Relaxed structures: amorphous Zr50Ta19Ti17Al14 oxide

A learned potential made each cell by melting and quenching, and DFT then relaxed it at 0 K.

A cell of the glass, with its volume free (Al4O65Ta6Ti6Zr16), relaxed in r2SCAN+rVV10:
97
Lattice="10.6649 0 0 0 10.6649 0 0 0 10.6649" pbc="T T T"
O 10.342 3.58 0.228
O 3.357 1.275 0.508
O 4.937 4.569 0.509
Zr 8.452 0.827 0.631
O 7.523 5.154 0.599
Ta 1.603 0.78 0.818
O 4.561 9.737 1.12
O 5.889 1.68 1.325
O 8.182 2.816 1.343
O 10.359 0.806 1.439
O 7.64 8.023 1.568
Zr 3.474 5.499 1.78
Ti 5.714 7.966 1.766
Zr 6.301 3.677 1.869
O 1.7 4.653 1.856
O 9.678 5.667 1.896
O 3.653 7.713 1.876
O 7.599 0.073 2.331
Zr 10.637 3.937 2.257
Ti 8.043 6.152 2.275
O 1.684 2.009 2.424
O 5.763 6.308 2.402
O 1.927 10.151 2.454
O 4.293 3.675 2.639
Ti 3.579 9.495 3.004
Ti 6.127 0.71 3.319
O 5.74 9.109 3.265
O 7.446 4.668 3.353
Zr 0.288 0.657 3.535
O 4.178 0.66 3.588
O 6.288 2.505 3.727
Zr 7.974 9.142 3.676
O 9.763 9.822 3.7
O 3.277 5.697 3.772
O 8.535 7.142 3.847
O 10.129 2.514 3.899
Zr 3.361 2.584 3.925
O 10.388 5.041 4.35
O 3.373 8.505 4.442
O 7.026 0.234 4.774
Al 9.877 6.656 4.899
O 1.788 3.259 5.044
Zr 4.114 6.701 5.125
Zr 6.638 3.871 5.186
O 0.414 7.801 5.217
O 1.168 0.649 5.316
O 4.46 3.314 5.529
Ta 0.046 3.616 5.59
O 6.047 5.802 5.591
O 7.752 8.841 5.709
O 8.597 3.505 6.108
O 8.955 6.468 6.442
O 2.681 6.573 6.499
Al 1.497 7.945 6.488
O 5.122 8.065 6.506
Al 7.079 10.316 6.558
O 5.346 0.05 6.797
Zr 7.062 7.284 6.75
O 2.374 9.487 6.803
O 0.413 4.909 6.944
O 6.319 2.976 7.042
Ti 1.301 0.66 7.072
O 8.079 0.908 7.245
O 0.174 2.328 7.349
O 2.942 1.306 7.415
Ta 4.158 9.443 7.448
Zr 4.22 2.9 7.597
Ta 8.029 2.647 7.838
O 7.087 9.042 8.034
O 0.145 10.173 8.01
O 0.846 7.547 8.126
O 4.557 4.992 8.244
Zr 9.842 6.125 8.259
O 2.421 3.715 8.484
Zr 2.575 5.891 8.525
O 7.454 6.525 8.635
O 3.609 7.799 8.561
O 9.332 4.149 8.7
O 5.107 1.931 9.146
Ta 0.585 3.38 9.063
O 7.032 3.753 9.308
O 4.241 10.028 9.285
O 0.778 5.319 9.422
Ti 0.085 9.084 9.394
O 8.681 1.969 9.601
O 9.509 7.605 9.623
Zr 5.942 5.418 9.682
O 1.098 1.7 9.866
Zr 7.621 8.511 9.876
O 9.294 9.864 10.259
O 6.814 10.395 10.396
Ta 5.097 0.71 10.542
Al 8.536 3.711 10.458
O 3.015 6.369 10.483
O 5.692 7.586 10.474
Zr 3.475 8.403 10.502
O 1.603 9.566 10.496

A cell of the glass, with its volume free (Al5O69Ta7Ti5Zr17), relaxed in r2SCAN+rVV10:
103
Lattice="10.8397 0 0 0 10.8397 0 0 0 10.8397" pbc="T T T"
O 7.699 9.132 0.051
O 5.713 0.339 0.236
Ta 9.666 3.192 0.226
Zr 2.224 10.467 0.175
Zr 7.759 0.599 0.443
O 4.574 7.934 0.564
O 1.171 7.003 0.763
O 9.612 1.515 1.216
O 3.775 1.934 1.309
O 0.195 4.122 1.339
Zr 2.021 5.233 1.415
O 0.677 9.67 1.37
O 1.371 1.163 1.687
O 9.332 7.56 1.661
O 3.554 10.059 1.701
O 8.426 3.925 1.848
Ta 5.038 0.467 2.033
Zr 9.616 5.586 2.01
Ta 7.755 8.565 1.967
O 8.612 10.331 2.033
O 6.63 1.675 2.196
O 3.606 6.059 2.218
O 6.519 7.143 2.347
Ti 0.854 8.126 2.447
O 5.989 9.671 2.432
Zr 10.519 0.235 2.612
Zr 4.455 8.009 2.591
Ti 2.447 1.944 2.87
Al 7.163 3.259 2.861
O 2.513 3.776 2.996
O 0.561 6.228 3.005
O 6.026 4.522 3.348
O 2.418 8.195 3.3
O 10.674 9.208 3.613
O 3.991 1.097 3.654
O 8.877 5.765 3.83
Zr 4.049 4.911 4.044
O 7.999 8.457 4.015
O 0.978 1.285 4.08
Zr 7.007 6.245 4.348
O 4.83 6.728 4.349
O 9.133 0.237 4.428
O 7.9 2.704 4.379
O 10.614 3.978 4.709
O 4.564 9.116 4.806
Zr 0.39 5.787 5.067
O 6.204 0.101 5.161
Ti 7.734 1.102 5.206
O 2.396 6.023 5.224
Ta 9.41 9.136 5.219
Ti 4.082 0.146 5.435
O 2.431 10.123 5.435
O 4.551 3.836 5.578
O 10.212 7.537 5.552
Zr 3.016 7.966 5.8
O 7.405 4.906 5.934
Ta 1.208 0.877 5.962
Zr 9.082 3.786 6.017
O 3.042 1.63 6.141
O 6.666 7.223 6.081
O 10.781 10.213 6.221
Zr 6.049 9.085 6.372
O 8.475 1.86 6.711
O 8.135 9.404 6.702
O 0.352 2.25 6.902
O 10.307 5.361 6.869
O 4.503 10.345 7.104
O 4.446 7.665 7.224
O 1.564 8.188 7.176
O 5.865 1.591 7.367
Zr 4.286 3.094 7.417
Zr 6.007 5.868 7.581
O 4.001 5.105 7.886
O 1.529 0.33 7.96
Ti 0.637 9.577 8.055
O 6.148 3.946 8.162
O 8.793 3.979 8.164
O 8.09 6.729 8.293
Zr 7.445 2.447 8.424
O 2.373 3.311 8.361
Al 1.132 2.046 8.602
O 6.173 9.041 8.554
Ta 9.68 5.69 8.686
O 9.838 10.044 8.743
Zr 5.33 0.218 8.92
Zr 8.33 8.794 8.919
Al 2.578 5.049 8.971
O 7.429 0.419 9.211
O 0.844 5.593 9.161
O 10.186 7.561 9.239
O 4.554 2.086 9.405
O 5.768 6.569 9.431
O 2.882 6.874 9.49
O 10.635 2.606 9.625
Ta 4.492 7.919 9.561
O 3.84 9.842 9.708
Al 1.092 7.317 9.827
O 1.368 9.103 9.762
O 2.043 1.42 10.119
O 7.894 2.55 10.468
Al 3.322 2.568 10.527
O 9.304 5.11 10.547
O 2.903 4.294 10.682

A cell of the glass, with its volume free (Al4O67Ta6Ti6Zr17), relaxed in r2SCAN+rVV10:
100
Lattice="10.7857 0 0 0 10.7857 0 0 0 10.7857" pbc="T T T"
Zr 5.144 0.702 0.05
O 6.748 2.155 0.114
O 9.471 7.396 0.284
O 1.377 6.987 0.43
O 0.451 1.828 0.469
Ta 2.268 8.77 0.674
Zr 3.292 3.471 0.832
Zr 8.165 9.01 0.751
O 9.521 10.517 0.768
O 3.871 9.928 0.915
O 5.918 7.663 0.962
Ti 5.88 5.658 1.089
O 6.499 10.255 1.215
O 7.493 4.673 1.458
O 4.089 1.709 1.6
Al 7.347 2.857 1.603
O 4.882 4.268 1.816
Zr 10.655 7.173 2.029
O 0.912 8.886 2.028
O 8.847 2.315 2.242
O 3.405 7.888 2.245
Zr 10.546 1.013 2.285
O 8.476 7.784 2.485
Zr 5.12 9.112 2.495
O 1.742 0.649 2.573
O 2.284 3.29 2.635
O 9.838 5.341 2.89
O 6.158 6.074 2.928
O 6.282 2.39 2.971
O 1.44 6.268 3.118
Ti 8.013 5.727 3.189
Ta 3.188 1.468 3.391
O 4.548 0.036 3.482
O 10.751 2.552 3.653
Zr 5.486 4.17 3.842
Zr 0.842 4.354 3.768
O 6.997 9.569 3.802
O 10.181 10.429 3.771
O 3.651 5.286 3.962
Ta 3.027 7.06 3.995
Al 9.001 2.913 4.05
O 7.643 4.221 4.078
Zr 6.606 0.777 4.241
O 10.239 7.829 4.154
O 4.831 7.928 4.242
Ti 8.396 8.452 4.38
O 4.108 2.878 4.595
O 8.299 1.483 4.721
O 7.565 6.962 4.921
O 1.911 8.431 4.915
Ti 0.157 9.362 4.95
O 2.382 0.936 5.077
O 9.708 4.053 5.387
O 1.562 4.476 5.559
O 5.459 5.096 5.748
O 5.74 0.851 5.972
O 3.36 6.679 5.996
Zr 5.632 7.143 6.034
O 9.254 9.181 5.952
Zr 3.415 4.471 6.135
O 0.228 1.964 6.527
O 0.952 9.986 6.632
O 4.457 8.693 6.737
Ta 1.86 1.016 6.895
Zr 2.453 8.523 6.964
Ta 9.796 3.305 7.082
O 6.889 8.959 7.089
O 8.32 2.101 7.227
O 3.217 2.502 7.177
Zr 5.323 10.392 7.4
O 3.219 10.558 7.638
Ti 8.625 8.855 7.755
O 9.189 7.179 7.981
O 5.524 6.741 8.088
O 1.549 7.208 8.114
O 3.487 4.989 8.165
Al 4.425 2.525 8.438
O 5.728 3.716 8.391
O 0.291 4.038 8.356
O 8.442 4.393 8.372
O 5.725 1.291 8.665
O 9.48 10.174 8.748
O 1.136 1.186 8.756
Zr 7.469 2.643 8.902
Al 5.153 5.235 8.935
O 5.299 9.868 9.466
O 9.456 2.119 9.573
Zr 2.296 6.088 9.56
Zr 8.665 6.137 9.608
O 7.593 8.395 9.678
Zr 5.505 7.96 9.753
Ta 10.646 0.428 9.868
O 3.816 2.267 10.037
O 3.408 7.862 9.96
Ti 0.049 3.477 10.108
O 6.652 5.791 10.066
O 1.212 9.872 10.352
O 4.266 5.397 10.532
O 1.732 4.29 10.588
O 9.829 4.797 10.674

A cell of the glass, with its volume free (Al6O66Ta6Ti5Zr16), relaxed in r2SCAN+rVV10:
99
Lattice="10.5964 0 0 0 10.5964 0 0 0 10.5964" pbc="T T T"
Zr 2.92 6.96 0.033
Zr 10.395 7.722 0.137
O 8.27 7.781 0.053
O 4.687 0.758 0.237
Ta 10.082 4.524 0.25
Al 1.714 10.04 0.173
O 2.947 5.035 0.465
O 9.682 2.676 0.816
O 6.155 6.298 0.769
O 8.167 4.842 0.905
O 1.555 8.315 1.06
Ta 5.361 2.274 1.156
O 0.093 5.947 1.244
O 7.19 2.204 1.258
O 9.202 0.365 1.401
O 3.205 2.548 1.475
Zr 5.824 8.215 1.584
O 3.858 7.61 1.695
O 2.101 0.009 1.827
O 5.157 4.09 1.988
Al 3.326 4.323 1.999
O 9.743 8.374 2.225
Al 8.772 2.007 2.362
O 1.524 3.866 2.614
Zr 6.839 5.143 2.566
O 7.201 9.267 2.594
O 4.76 9.738 2.553
Zr 2.824 9 2.82
Al 8.83 9.921 2.81
Zr 1.744 1.654 3.017
O 10.45 1.641 3.119
O 5.387 1.651 3.138
O 5.84 6.711 3.295
Al 6.165 10.594 3.254
O 7.798 0.903 3.488
O 8.224 3.488 3.48
O 3.322 5.364 3.461
O 8.563 6.138 3.577
Ti 9.978 7.558 3.853
O 1.281 8.189 4.083
O 0.263 5.803 4.324
Ta 1.735 4.526 4.394
O 9.389 9.417 4.424
O 2.451 0.165 4.512
O 6.069 4.388 4.507
Ti 9.236 4.711 4.62
O 3.867 8.369 4.603
Zr 6.56 2.392 4.703
O 2.567 2.746 4.654
Zr 4.793 5.922 4.989
O 5.958 10.425 5.039
O 0.082 3.493 5.114
O 2.869 5.199 5.792
O 9.37 7.477 5.787
O 6.076 7.368 5.938
Zr 2.065 8.679 5.928
Ta 5.127 9.027 5.925
O 8.029 2.089 6.118
O 4.921 2.354 6.094
Zr 3.034 1.404 6.16
Ti 9.462 9.279 6.319
O 8.91 4.872 6.381
O 0.541 9.834 6.598
O 1.156 7.126 6.815
O 3.726 7.425 6.784
O 3.623 10.041 6.787
O 1.307 2.085 6.973
Ti 10.542 3.161 7.002
O 5.143 5.199 7.077
O 8.061 10.143 7.135
Zr 9.946 6.376 7.443
O 0.681 4.716 7.515
Zr 2.605 5.863 7.73
Al 5.36 6.884 7.762
Ta 7.782 1.609 7.936
O 5.648 8.887 7.867
Zr 5.096 3.273 8.019
O 6.021 0.998 8.203
O 9.375 8.178 8.273
O 3.531 1.559 8.399
O 7.131 3.32 8.399
O 3.146 4.025 8.352
O 9.651 2.137 8.545
O 6.944 6.806 8.599
Zr 7.534 8.972 8.913
O 4.115 6.652 9.079
Zr 4.525 10.354 9.105
O 9.347 5.59 9.401
O 1.235 6.811 9.411
O 8.253 0.309 9.52
O 2.946 9.327 9.742
O 0.923 3.802 9.95
Zr 2.698 2.832 9.972
O 4.903 3.223 10.07
Ti 7.537 6.146 10.216
O 0.009 9.74 10.207
Ta 9.898 0.996 10.324
O 1.288 1.197 10.26
O 5.986 9.124 10.318

A cell of the glass, with its volume free (Al4O65Ta6Ti6Zr16), relaxed in r2SCAN+rVV10:
97
Lattice="10.5011 0 0 0 10.5011 0 0 0 10.5011" pbc="T T T"
Al 6.849 9.475 0.114
Zr 1.217 6.278 0.182
O 9.351 2.436 0.336
O 3.25 7.907 0.382
O 7.954 8.021 0.411
O 0.323 8.07 0.43
O 6.016 2.781 0.772
O 3.763 1.393 0.965
Zr 2.557 3.273 1.094
O 2.846 5.352 1.177
O 6.105 0.015 1.328
O 9.655 10.461 1.287
O 5.87 6.106 1.464
Ta 9.511 7.671 1.745
Ti 3.928 6.876 1.792
Zr 7.006 4.275 1.882
O 0.157 6.035 1.955
O 2.49 9.928 2.035
Ti 5.289 1.42 2.081
O 1.197 2.362 2.277
Zr 9.74 1.711 2.359
O 8.772 3.574 2.456
O 3.895 3.259 2.645
O 8.378 6.15 2.558
O 5.066 8.199 2.597
O 8.145 8.607 2.914
O 2.422 7.436 2.954
O 0.072 8.45 3.237
O 6.222 2.735 3.255
Zr 6.737 7.149 3.411
O 8.324 0.711 3.566
Zr 9.895 4.795 3.643
O 4.096 5.728 3.641
Ta 1.834 9.44 3.648
O 5.205 0.548 3.728
O 0.329 0.295 3.752
O 6.486 5.058 3.753
Al 9.291 9.71 3.803
O 1.416 4.62 3.908
Al 4.883 9.364 3.904
Ti 4.816 4.089 4.067
Al 2.423 6.052 4.071
O 10.129 2.781 4.339
Zr 1.686 2.331 4.422
O 2.584 0.568 4.71
Zr 6.927 1.485 4.795
O 6.215 8.753 4.822
O 3.453 8.91 4.781
O 3.515 3.129 5.131
O 7.715 3.209 5.354
O 7.243 6.787 5.425
O 9.101 9.161 5.441
O 9.352 5.039 5.529
O 2.18 6.405 5.746
O 5.404 4.388 6.044
O 1.292 9.234 6.123
O 5.46 1.563 6.193
Zr 7.385 4.988 6.339
O 0.971 2.17 6.351
Zr 9.494 2.787 6.461
O 8.106 1.132 6.62
Zr 3.185 10.077 6.631
Ta 6.323 8.021 6.684
Ti 4.397 3.002 6.808
Ta 10.163 8.751 6.886
O 5.21 9.732 6.919
O 10.471 6.943 7.228
O 4.596 7.34 7.235
Ta 1.509 5.693 7.299
O 3.182 1.468 7.448
O 2.798 4.16 7.415
O 7.558 9.101 7.55
O 0.291 4.242 7.718
Zr 6.553 0.495 7.831
O 8.34 3.951 7.909
O 7.047 6.461 7.886
O 5.784 2.715 8.309
Zr 1.667 2.596 8.363
O 10.185 9.721 8.445
O 10.049 2.138 8.511
O 3.013 9.239 8.568
O 2.263 6.527 8.811
Ti 4.068 7.461 8.988
O 4.908 0.46 9.403
Ta 9.475 3.972 9.533
O 4.872 5.954 9.535
O 7.688 0.204 9.605
O 3.368 3.099 9.685
O 9.985 5.793 9.729
O 5.713 8.375 9.712
Ti 4.97 2.246 9.828
Zr 9.75 0.544 9.883
O 1.526 0.879 9.873
Zr 6.769 6.479 9.918
O 0.997 3.872 10.204
Zr 3.038 10.176 10.409
O 7.806 4.727 10.456

A cell of the glass, with its volume free (Al4O65Ta6Ti6Zr16), relaxed in r2SCAN+rVV10:
97
Lattice="10.5215 0 0 0 10.5215 0 0 0 10.5215" pbc="T T T"
O 6.414 4.501 0.087
Ti 0.779 8.734 0.086
O 3.698 5.729 0.253
O 1.12 0.003 0.643
Zr 3.072 0.814 0.681
O 10.361 2.302 1.105
O 6.007 6.971 1.111
O 0.786 7.083 1.101
O 3.111 8.31 1.089
O 6.696 9.356 1.058
O 8.695 0.233 1.192
O 3.814 2.628 1.169
O 6.48 1.775 1.546
Ta 8.439 2.22 1.506
Ta 7.311 5.661 1.585
Ta 2.584 6.47 1.575
O 8.471 7.533 1.79
O 1.825 4.697 1.926
O 8.096 3.934 2.081
Zr 4.927 8.587 2.095
O 4.462 0.078 2.164
Al 8.305 9.323 2.187
Ti 5.114 2.829 2.302
O 10.209 9.093 2.412
Zr 0.252 0.59 2.56
O 2.211 1.039 2.619
O 5.535 4.582 2.595
Al 10.195 7.264 2.685
O 9.834 5.511 3.091
O 3.906 6.74 3.068
O 8.886 1.555 3.273
Ta 0.895 4.479 3.545
O 7.294 6.097 3.514
O 1.424 6.84 3.455
O 0.417 2.703 3.657
Ti 3.451 0.487 3.916
O 4.396 2.245 3.903
O 5.822 8.595 3.876
O 3.075 9.162 3.866
O 8.119 9.668 3.931
Zr 5.433 5.788 4.322
O 0.399 10.36 4.513
O 2.54 4.467 4.56
O 9.637 7.539 4.575
Ta 2.575 7.585 4.829
Al 9.58 9.255 4.872
Zr 9.202 2.567 5.027
Ti 6.52 9.917 4.998
O 7.656 3.902 5.114
Zr 8.648 5.814 5.136
O 2.458 1.358 5.259
O 4.84 0.106 5.385
O 10.308 4.479 5.376
Ti 3.358 3.11 5.468
O 4.989 4.198 5.488
O 4.216 7.047 5.618
O 7.503 1.158 5.653
O 6.789 6.403 5.868
O 1.629 6.446 6.241
O 2.034 8.857 6.226
O 10.3 1.715 6.379
Zr 1.062 0.213 6.568
Zr 6.398 2.942 6.587
O 6.654 9.236 6.643
O 9.573 9.689 6.586
O 4.407 2.27 6.946
O 2.14 3.478 7.047
Zr 5.75 7.398 7.253
O 8.285 2.78 7.436
Zr 0.619 4.914 7.403
O 9.092 5.51 7.407
Zr 4.665 0.137 7.52
Zr 8.478 0.6 7.6
O 2.699 0.689 7.782
Zr 2.524 7.438 7.896
O 4.29 8.74 7.86
O 6.352 4.387 8.029
O 6.391 1.176 8.112
O 4.24 6.188 8.126
Al 2.979 2.461 8.236
O 10.271 0.735 8.666
O 1.452 6.015 8.776
Zr 8.224 4.37 8.925
O 6.695 6.957 8.903
O 10.293 3.68 8.982
O 1.762 8.788 9.132
O 7.653 9.803 9.146
O 4.094 3.447 9.182
Ta 4.936 4.993 9.494
O 2.011 2.107 9.746
O 4.618 0.357 9.847
Ti 0.203 2.083 9.789
O 9.721 8.442 9.911
O 8.127 2.254 10.043
Zr 6.613 0.6 10.249
Zr 7.833 7.963 10.21
O 8.481 5.84 10.509
